Relaxed crystal structures

Ba2SrTi3O9 (Cmm2), relaxed in r2SCAN:
{"group": "Cmm2", "cell": {"a": 5.593, "b": 16.757, "c": 4.038}, "sites": [["Ba", "4e", 0, 0.333, 0], ["Sr", "2a", 0, 0, 0.012], ["Ti", "2b", 0, 0.5, 0.5161], ["Ti", "4e", 0, 0.1648, 0.5159], ["O", "2b", 0, 0.5, 0.971], ["O", "4c", 0.25, 0.25, 0.4845], ["O", "4e", 0, 0.1629, 0.9718], ["O", "8f", 0.2469, 0.0817, 0.4788]]}

TiSi2O6 (I-42d), relaxed in r2SCAN:
{"group": "I-42d", "cell": {"a": 5.244, "c": 23.246}, "sites": [["Ti", "4a", 0, 0, 0], ["Si", "8c", 0, 0, 0.3373], ["O", "16e", 0.2622, 0.0761, 0.0466], ["O", "8d", 0.5727, 0.25, 0.125]]}

CsAlTiO4 (F-43m), relaxed in r2SCAN:
{"group": "F-43m", "cell": {"a": 8.205}, "sites": [["Cs", "4a", 0, 0, 0], ["Al", "4c", 0.25, 0.25, 0.25], ["Ti", "4b", 0.5, 0.5, 0.5], ["O", "16e", 0.3729, 0.3729, 0.3729]]}

RbAlTiO4 (I-4), relaxed in r2SCAN:
{"group": "I-4", "cell": {"a": 5.658, "c": 8.077}, "sites": [["Rb", "2b", 0, 0, 0.5], ["Ti", "2a", 0, 0, 0], ["Al", "2c", 0, 0.5, 0.25], ["O", "8g", 0.066, 0.2541, 0.1277]]}

Cs2BeTi3O8 (P-4m2), relaxed in r2SCAN:
{"group": "P-4m2", "cell": {"a": 5.718, "c": 8.338}, "sites": [["Cs", "2g", 0, 0.5, 0.7788], ["Be", "1a", 0, 0, 0], ["Ti", "1c", 0.5, 0.5, 0.5], ["Ti", "2g", 0, 0.5, 0.2267], ["O", "4j", 0.2417, 0, 0.8901], ["O", "4k", 0.2527, 0.5, 0.3671]]}
